Relaxed structures: amorphous Sb38Ge19Ag13Te30

A learned potential made each cell by melting and quenching, and DFT then relaxed it at 0 K.

A cell of the glass, with its volume free (Ag13Ge19Sb37Te29), relaxed in r2SCAN+rVV10:
98
Lattice="14.2222 0 0 0 14.2222 0 0 0 14.2222" pbc="T T T"
Sb 8.302 3.942 0.001
Ge 3.23 9.744 0.28
Te 8.895 7.852 0.53
Ag 3.341 4.081 0.573
Sb 2.492 7.063 0.613
Ag 12.852 8.985 0.63
Sb 4.527 12.297 0.57
Ag 7.341 1.429 0.721
Te 11.198 4.005 0.722
Sb 0.953 0.316 1.029
Te 4.587 1.322 0.964
Ag 7.885 10.331 1.03
Sb 14.067 11.46 0.985
Sb 9.819 12.392 1.035
Ag 11.179 6.911 1.763
Te 1.088 3.243 1.896
Te 14.172 6.951 1.987
Sb 12.539 0.704 2.194
Ge 4.931 5.084 2.34
Te 5.487 7.726 2.303
Te 9.106 0.518 2.594
Sb 1.967 10.748 2.837
Sb 7.467 4.209 2.937
Te 6.172 11.448 2.883
Sb 12 12.18 2.925
Ge 2.112 13.403 3.194
Ge 10.623 3.567 3.469
Sb 4.338 0.726 3.724
Ag 11.898 8.852 3.973
Ge 4.439 9.498 4.135
Sb 7.984 6.754 4.177
Ag 7.24 1.742 4.435
Te 10.766 6.162 4.405
Sb 2.204 2.602 4.462
Ge 0.179 9.588 4.51
Ag 8.183 13.016 4.561
Te 3.777 4.967 4.797
Sb 9.744 10.629 4.809
Te 12.805 3.066 5.046
Te 0.415 13.847 5.151
Ge 5.856 3.512 5.788
Sb 14.219 5.445 5.783
Te 1.957 8.114 5.841
Ge 14.005 11.48 6.099
Te 4.055 11.964 6.149
Te 5.894 8.324 6.463
Te 10.749 14.05 6.523
Ge 11.529 11.55 6.602
Te 9.109 2.956 6.659
Ge 8.1 9.749 6.84
Sb 12.505 7.533 6.918
Te 6.864 13.937 6.901
Sb 7.507 5.349 6.995
Sb 4.371 1.679 7.371
Sb 13.043 1.002 7.67
Sb 3.37 9.737 7.77
Ge 2.661 13.588 7.85
Sb 10.427 6.247 8.441
Te 0.96 11.343 8.518
Ge 8.137 1.414 8.601
Te 1.783 2.566 8.599
Sb 0.269 5.041 8.619
Ge 9.505 8.706 8.606
Sb 7.582 11.745 8.622
Sb 12.131 3.386 9.026
Sb 11.306 10.622 9.124
Te 3.807 5.842 9.184
Sb 13.568 8.795 9.313
Ge 6.026 2.463 9.389
Ge 4.13 13.3 9.946
Sb 6.694 4.986 10.033
Te 12.96 13.715 10.143
Sb 5.314 10.935 10.158
Sb 9.601 14.193 10.511
Ag 1.239 0.681 10.625
Te 7.908 8.622 10.706
Ge 3.175 3.724 10.815
Sb 3.017 8.086 10.775
Ag 9.225 11.424 11.019
Ge 13.281 2.153 11.182
Sb 11.481 6.078 11.249
Sb 9.221 4.168 11.376
Sb 5.132 1.123 11.494
Ag 13.263 8.408 12.043
Te 0.932 4.463 12.192
Te 2.65 13.157 12.192
Sb 10.861 1.863 12.341
Ge 9.939 8.066 12.333
Ge 1.156 7.113 12.51
Te 1.458 10.545 12.469
Sb 7.534 14.174 12.56
Te 5.331 4.315 12.783
Te 11.285 10.299 12.767
Sb 6.568 11.42 12.837
Te 4.993 8.201 12.873
Ag 12.85 6.147 13.82
Sb 11.885 13.786 13.833
Ag 6.8 6.295 13.977

A cell of the glass, with its volume free (Ag13Ge19Sb39Te31), relaxed in r2SCAN+rVV10:
102
Lattice="14.4712 0 0 0 14.4712 0 0 0 14.4712" pbc="T T T"
Ge 12.914 13.084 0.087
Ag 1.205 4.903 0.532
Te 12.577 1.205 0.615
Ge 6.362 9.53 0.558
Sb 0.549 10.278 0.609
Ge 9.935 3.764 0.744
Te 3.922 5.618 0.863
Te 12.469 4.66 1.031
Sb 11.182 7.188 1.104
Sb 8.509 6.021 1.412
Te 8.891 13.948 1.466
Sb 3.885 14.25 1.519
Sb 5.785 3.446 1.719
Te 0.262 7.349 1.799
Te 1.548 2.396 1.919
Sb 12.235 11.227 1.926
Sb 6.07 12.546 1.891
Te 8.499 9.358 2.231
Sb 4.368 9.255 2.359
Ge 7.691 1.539 2.653
Ag 3.429 11.807 2.859
Te 0.679 12.562 3.219
Ag 12.029 0.942 3.27
Te 9.898 2.875 3.323
Ge 12.66 8.473 3.32
Sb 4.086 1.855 3.53
Sb 2.162 7.28 3.943
Sb 0.32 0.924 4.014
Ge 9.135 11.316 4.076
Te 13.04 4.207 4.629
Te 6.067 8.856 4.726
Te 6.639 0.589 4.84
Sb 8.628 5.165 4.936
Sb 1.846 4.562 5.035
Sb 6.508 11.8 4.995
Te 11.106 13.505 4.989
Sb 11.34 6.548 5.087
Te 4.707 5 5.171
Ge 3.21 11.265 5.421
Sb 0.106 8.466 5.565
Te 10.132 9.355 5.702
Sb 0.483 11.302 5.825
Ge 2.089 1.378 6.092
Ag 12.188 11.129 6.1
Ag 9.059 0.471 6.329
Te 3.849 13.658 6.562
Ge 12.359 0.569 6.801
Ge 12.119 3.078 6.797
Sb 9.411 3.154 6.814
Sb 3.996 9.129 6.972
Te 7.425 6.532 7.466
Te 0.305 14.195 7.567
Sb 1.616 5.523 7.718
Ag 4.553 6.265 7.671
Te 7.635 11.538 7.682
Ge 11.758 6.335 7.958
Te 4.933 2.504 8.125
Ag 1.302 8.332 8.16
Ag 8.963 8.683 8.301
Ge 7.562 14.22 8.413
Sb 13.525 4.377 8.68
Ge 2.41 3.087 8.764
Te 11.094 14.012 8.843
Ge 8.085 4.32 8.882
Sb 12.289 10.743 8.948
Ge 5.003 14.418 8.9
Sb 4.932 11.017 8.967
Te 1.844 10.868 9.222
Te 13.191 8.047 9.438
Ge 1.3 1.016 9.717
Sb 9.829 5.98 9.906
Te 9.786 10.593 10.212
Ag 6.723 2.551 10.287
Sb 11.55 2.014 10.383
Sb 4.752 6.607 10.579
Te 6.043 9.239 10.925
Sb 3.292 14.047 11.021
Sb 14.013 11.725 11.102
Te 7.714 14.444 11.131
Sb 3.168 3.992 11.183
Ag 13.044 5.701 11.18
Ag 8.705 8.126 11.165
Sb 2.186 7.937 11.261
Te 13.988 1.267 11.702
Ge 10.155 0.452 12.065
Te 10.722 4.506 12.171
Sb 1.064 5.493 12.287
Sb 11.397 12.534 12.427
Sb 13.91 9.211 12.602
Te 6.99 3.828 12.728
Ag 3.803 11.924 12.719
Sb 3.076 1.726 12.933
Sb 11.055 8.541 12.927
Ag 13.548 3.675 13.118
Ge 5.36 5.871 13.103
Sb 7.428 7.489 13.612
Te 3.149 9.374 13.566
Sb 6.419 11.802 13.604
Sb 5.72 1.529 14.028
Te 1.022 12.985 14.001
Ge 10.016 1.35 14.366
Sb 10.067 10.801 14.417

A cell of the glass, with its volume free (Ag13Ge19Sb37Te29), relaxed in r2SCAN+rVV10:
98
Lattice="14.2731 0 0 0 14.2731 0 0 0 14.2731" pbc="T T T"
Sb 12.708 12.709 0.013
Sb 9.56 7.85 0.128
Sb 2.258 0.984 0.308
Te 7.952 2.541 0.402
Te 3.088 9.682 0.68
Sb 10.339 14.181 0.699
Ag 1.362 5.003 0.999
Te 12.234 4.25 1.072
Te 13.634 8.094 1.137
Te 13.791 0.873 1.302
Te 3.927 6.29 1.597
Sb 7.386 6.704 1.625
Ge 11.48 6.676 1.624
Ag 13.444 10.889 2.066
Sb 7.041 9.901 2.427
Sb 8.901 4.324 2.535
Ge 1.769 11.21 2.577
Ag 1.522 7.234 2.705
Ag 7.993 1.095 2.921
Te 3.535 13.136 2.882
Te 2.678 2.939 3.004
Ag 14.096 3.6 3.036
Te 10.701 10.119 2.959
Ge 11.039 13.87 3.338
Sb 7.24 12.664 3.383
Sb 13.695 13.385 3.881
Ge 4.759 5.746 4.021
Ge 6.683 4.108 4.157
Te 10.816 6.29 4.231
Te 10.37 1.903 4.373
Ge 9.008 8.379 4.421
Sb 4.983 9.947 4.444
Ge 9.675 12.111 4.359
Te 2.127 9.354 4.545
Te 5.841 1.671 4.602
Sb 13.241 9.626 4.699
Te 0.266 5.833 4.811
Ge 2.658 4.757 4.941
Te 13.941 1.664 5.233
Ge 2.472 1.36 5.258
Ag 3.257 13.175 5.597
Te 5.775 7.555 5.691
Sb 5.906 12.363 6.045
Ag 8.321 1.936 6.29
Te 7.802 4.788 6.448
Ge 12.163 7.736 6.426
Sb 13.007 11.815 6.412
Ge 10.335 11.781 6.75
Te 9.852 9.109 6.988
Te 2.927 3.426 7.186
Sb 13.759 4.013 7.494
Ag 5.361 4.663 7.574
Ag 9.208 13.816 7.818
Te 6.582 0.407 7.913
Te 2.344 12.56 8.048
Sb 14.228 0.06 8.175
Sb 11.222 5.141 8.274
Sb 4.098 9.764 8.29
Sb 6.907 10.501 8.323
Ge 9.736 2.799 8.361
Te 13.839 8.548 8.454
Te 11.308 0.834 9.082
Ge 0.157 6.028 9.105
Sb 4.53 6.901 9.14
Ge 0.242 2.392 9.571
Sb 13.442 12.127 9.982
Sb 6.609 12.824 10.089
Sb 5.987 3.916 10.195
Ge 2.315 5.774 10.214
Te 9.01 7.017 10.216
Sb 10.696 11.168 10.186
Ag 3.825 13.466 10.195
Ag 11.633 8.233 10.271
Ge 4.324 1.754 10.53
Te 8.524 2.747 10.747
Ge 2.299 3.279 10.71
Sb 12.526 5.431 10.902
Sb 1.281 9.578 11.108
Sb 4.058 10.371 11.088
Sb 7.668 9.27 11.189
Sb 9.205 13.347 11.379
Sb 12.917 2.425 11.812
Sb 5.261 7.804 11.763
Ge 13.585 13.912 11.99
Sb 1.983 13.53 12.297
Te 1.594 7.015 12.466
Sb 9.604 5.515 12.632
Ag 12.996 7.554 12.672
Te 11.607 10.125 12.658
Sb 4.826 4.668 12.762
Sb 1.13 3.257 13.134
Te 4.941 1.806 13.174
Sb 1.103 11.107 13.515
Ag 10.631 2.576 13.614
Ge 7.226 5.016 13.827
Sb 8.775 11.944 13.918
Te 6.13 13.098 13.998
Sb 5.762 10.318 14.131

A cell of the glass, with its volume free (Ag13Ge19Sb39Te31), relaxed in r2SCAN+rVV10:
102
Lattice="14.5317 0 0 0 14.5317 0 0 0 14.5317" pbc="T T T"
Ag 0.713 11.257 0.003
Te 7.521 0.095 0.132
Ge 7.991 4.047 0.177
Te 8.711 6.627 0.22
Te 12.39 11.329 0.256
Sb 3.972 2.623 0.545
Te 1.485 13.97 0.53
Sb 12.652 5.175 1.046
Ge 2.7 5.317 1.032
Sb 6.408 10.313 1.017
Ag 13.262 0.693 1.152
Te 0.133 3.181 1.554
Ge 6.49 7.467 1.592
Ag 5.845 13.124 1.725
Ge 9.602 13.963 1.74
Te 10.801 1.84 1.873
Sb 12.433 9.006 1.9
Ag 2.426 10.055 2.009
Ag 1.379 7.434 2.119
Te 7.229 3.499 2.628
Sb 13.341 12.806 2.569
Ge 0.064 10.397 2.836
Ge 2.322 14.269 3.034
Sb 3.774 12.073 3.151
Sb 4.175 1.617 3.32
Sb 8.431 10.075 3.486
Te 3.644 7.97 3.629
Ag 6.549 5.881 3.744
Ag 12.938 1.58 3.867
Sb 8.14 0.063 4.021
Ge 11.008 9.787 3.99
Ge 2.944 5.271 4.057
Sb 13.432 6.582 4.208
Te 11.336 12.357 4.444
Sb 9.981 3.898 4.502
Sb 0.526 0.129 4.952
Sb 7.257 12.15 5.14
Te 7.266 8.149 5.173
Te 12.87 4.031 5.337
Sb 10.437 1.148 5.464
Te 14.468 10.388 5.475
Sb 2.516 2.272 5.701
Te 4.906 4.728 5.904
Sb 1.326 6.601 5.864
Ag 2.558 9.159 5.901
Te 3.748 11.786 5.935
Sb 6.733 1.676 6.025
Sb 11.825 8.294 6.049
Ge 1.156 12.497 6.53
Ge 9.347 7.348 6.614
Te 8.777 4.809 6.969
Sb 4.364 0.574 7.265
Sb 4.774 7.129 7.441
Ge 8.536 12.701 7.471
Sb 13.774 1.802 7.785
Sb 8.831 0.84 7.878
Te 10.449 10.956 7.955
Te 12.564 13.808 8.03
Sb 1.238 4.859 8.438
Ge 1.949 9.134 8.416
Sb 6.268 9.802 8.673
Te 13.842 9.238 8.79
Sb 11.659 5.804 8.949
Sb 5.279 2.8 8.954
Sb 8.821 8.47 9.021
Ag 0.247 12.356 9.028
Te 6.717 12.487 9.374
Te 1.299 0.779 9.455
Sb 11.625 2.948 9.471
Sb 6.719 6.261 9.454
Sb 2.913 6.843 9.634
Te 2.608 11.069 10.145
Sb 2.732 3.089 10.258
Ge 13.966 5.792 10.276
Ag 10.885 10.958 10.737
Te 8.532 3.755 11.109
Sb 6.331 1.225 11.232
Ge 14.191 8.222 11.183
Te 5.879 8.487 11.173
Te 10.094 13.528 11.445
Ag 4.452 5.471 11.522
Sb 10.285 6.39 11.483
Sb 13.447 3.516 11.613
Te 14.205 12.673 11.848
Te 3.796 0.063 11.858
Ag 0.128 1.025 12.005
Ge 1.069 10.105 12.107
Te 11.821 8.828 12.233
Ag 8.284 8.385 12.553
Ge 7.83 12.702 12.711
Sb 6.013 3.617 12.841
Te 1.601 5.149 13.037
Sb 12.278 14.365 13.083
Ge 11.596 4.605 13.157
Te 4.863 11.036 13.212
Sb 9.886 2.564 13.428
Ge 1.464 2.445 13.851
Sb 2.824 9.254 13.97
Te 8.857 10.62 14.175
Te 4.716 6.717 14.288
Sb 14.453 7.063 14.408
Ge 4.136 14.408 14.497

A cell of the glass, with its volume free (Ag13Ge19Sb37Te29), relaxed in r2SCAN+rVV10:
98
Lattice="14.2306 0 0 0 14.2306 0 0 0 14.2306" pbc="T T T"
Te 7.651 5.011 0.21
Sb 6.852 9.391 0.177
Ge 11.56 13.915 0.205
Te 5.177 13.478 0.309
Sb 3.657 2.949 0.399
Ge 13.336 7.949 0.44
Ge 2.918 9.791 0.526
Ag 2.659 0.239 0.602
Te 1.371 11.995 0.621
Te 3.383 6.068 1
Te 10.598 2.105 1.12
Sb 0.53 1.82 1.231
Sb 9.248 7.906 1.326
Sb 10.291 10.529 1.635
Te 12.992 5.679 1.724
Ag 1.263 4.38 1.765
Ge 12.827 9.711 2.102
Ag 4.048 8.756 2.522
Sb 4.506 12.09 2.707
Ge 8.906 13.222 2.652
Ge 11.997 13.249 2.719
Te 7.207 1.265 2.82
Ge 6.533 4.746 2.8
Ge 14.065 11.779 2.775
Te 7.176 11.126 2.968
Sb 12.562 1.637 3.106
Ag 10.847 6.456 3.288
Te 6.368 7.477 3.467
Sb 3.514 2.101 3.659
Ge 3.365 5.241 3.842
Te 1.526 8.49 3.924
Ge 5.203 0.08 4.082
Te 8.89 4.761 4.274
Ag 9.112 8.482 4.289
Te 12.087 8.794 4.478
Ag 11.153 11.443 4.564
Te 1.553 0.319 4.724
Te 0.879 4.572 4.712
Sb 1.718 11.248 4.704
Sb 8.937 1.878 5.085
Sb 3.997 7.534 5.186
Te 9.001 12.968 5.535
Te 5.054 3.592 5.609
Ag 14.115 6.99 5.862
Ag 7.666 6.47 6.025
Sb 13.836 1.747 6.339
Te 5.45 10.338 6.328
Sb 12.608 13.265 6.277
Ge 5.834 0.231 6.479
Ag 2.552 3.664 6.749
Te 11.968 5.487 6.995
Ge 7.07 2.317 7.089
Te 8.836 8.928 7.112
Ge 6.911 12.352 7.174
Sb 0.421 11.533 7.328
Te 10.991 2.134 7.836
Sb 12.371 9.74 7.844
Te 5.739 6.352 7.996
Te 1.673 7.568 8.007
Sb 3.685 0.229 8.186
Sb 10.485 7.205 8.707
Sb 1.165 1.695 8.82
Ge 1.822 4.964 8.761
Sb 3.333 11.689 8.772
Sb 11.308 13.552 8.804
Sb 6.259 9.009 8.917
Ag 10.136 11.019 8.883
Ge 13.513 4.809 9.124
Sb 8.193 5.225 9.406
Ge 7.913 12.168 9.48
Te 7.864 0.652 9.568
Ge 14.089 8.682 9.569
Sb 14.063 13.585 9.974
Ge 12.088 2.96 10.101
Ag 5.591 11.843 10.457
Sb 5.211 0.595 10.675
Sb 5.519 3.652 10.652
Te 13.179 6.634 10.963
Te 3.977 8.57 10.963
Sb 2.996 5.092 11.24
Te 8.059 7.474 11.161
Sb 2.35 12.531 11.349
Sb 10.548 9.774 11.495
Te 10.08 3.901 11.564
Sb 0.841 10.068 11.646
Sb 12.443 0.87 11.838
Ag 9.495 1.166 11.761
Sb 2.346 2.404 12.065
Te 12.659 11.386 12.478
Sb 4.553 10.856 12.838
Sb 5.882 6.903 12.895
Sb 13.914 3.036 13.042
Sb 6.306 2.741 13.269
Sb 11.046 7.447 13.298
Sb 1.557 7.786 13.456
Ge 9.028 10.809 13.457
Te 8.947 13.461 13.691
Ag 11.439 4.501 13.954

A cell of the glass, with its volume free (Ag13Ge19Sb39Te31), relaxed in r2SCAN+rVV10:
102
Lattice="14.5211 0 0 0 14.5211 0 0 0 14.5211" pbc="T T T"
Sb 12.425 1.283 0.167
Ag 9.318 13.037 0.447
Te 13.04 7.469 0.493
Ag 1.357 13.614 0.636
Sb 13.409 11.769 0.679
Te 4.655 2.065 0.946
Te 6.493 9.936 1.252
Sb 5.907 5.99 1.394
Sb 11.291 9.72 1.441
Sb 11.19 3.5 1.537
Te 1.452 5.083 1.966
Te 11.587 13.71 1.958
Sb 8.709 2.148 2.076
Te 1.972 9.257 2.179
Sb 9.664 6.778 2.3
Te 0.31 1.014 2.394
Te 3.41 12.7 2.428
Ag 2.574 2.749 2.908
Ge 14.34 7.638 2.933
Ge 6.606 12.124 2.893
Sb 7.808 4.665 3.117
Ag 8.82 13.992 3.114
Sb 0.542 11.544 3.17
Sb 5.526 8.429 3.524
Sb 9.089 10.958 3.543
Sb 3.665 0.457 4.047
Te 12.898 9.696 4.232
Sb 8.288 8.233 4.393
Sb 2.905 6.589 4.491
Te 6.476 0.59 4.69
Ag 11.474 3.318 4.683
Te 11.913 6.04 4.724
Te 5.282 10.9 5.031
Te 10.604 0.73 5.121
Ag 0.215 6.062 5.092
Sb 14.493 0.23 5.164
Sb 4.24 4.126 5.176
Ge 11.884 12.746 5.3
Sb 14.512 3.16 5.542
Ag 7.269 4.777 5.737
Te 9.544 11.641 6.26
Ge 14.284 8.857 6.392
Sb 2.52 0.054 6.631
Te 1.72 10.733 6.649
Ge 2.416 2.804 6.723
Sb 4.101 8.086 6.813
Ag 7.886 7.239 7.013
Ge 10.943 6.863 7.097
Ag 6.593 9.822 7.166
Ge 6.852 14.382 7.195
Te 9.561 4.544 7.317
Te 5.324 5.602 7.544
Sb 9.219 1.083 7.63
Ag 9.93 9.215 7.571
Sb 13.251 12.909 7.647
Sb 1.452 6.362 7.701
Sb 12.875 2.975 7.885
Sb 12.722 10.073 8.283
Ge 6.5 12.129 8.34
Sb 13.163 5.808 8.416
Te 5.399 1.63 8.462
Ge 0.751 10.312 9.115
Sb 2.518 4.006 9.174
Te 3.99 11.97 9.326
Sb 11.301 14.33 9.267
Te 7.584 8.624 9.436
Ag 4.814 9.127 9.558
Ge 0.272 2.672 9.673
Sb 1.266 0.227 9.867
Sb 10.212 11.732 9.917
Sb 2.248 8.272 10.008
Ge 9.558 4.571 10.066
Sb 7.507 1.959 10.39
Te 7.784 13.124 10.55
Ag 10.697 2.387 10.843
Te 7.029 4.73 10.773
Te 10.242 7.048 10.759
Sb 12.904 6.088 11.307
Ge 0.485 11.534 11.305
Sb 3.579 1.28 11.387
Te 13.727 13.834 11.637
Ge 4.042 13.119 11.692
Te 13.224 3.196 11.787
Te 13.18 9.695 11.904
Te 1.419 5.619 12.087
Ge 11.476 11.791 12.407
Sb 6.132 11.692 12.527
Ge 2.067 8.101 12.707
Te 10.063 0.667 13.028
Ge 6.222 1.47 12.968
Te 4.648 7.634 12.987
Sb 2.266 11.819 13.299
Sb 9.781 4.577 13.575
Sb 4.893 4.506 13.707
Te 9.554 10.476 13.735
Sb 2.257 1.519 13.953
Ge 8.31 2.422 13.996
Ge 2.271 4.272 14.138
Sb 8.116 6.897 14.32
Ge 0.379 9.347 14.263
Ag 4.201 10.17 14.281
Te 6.628 13.648 14.464
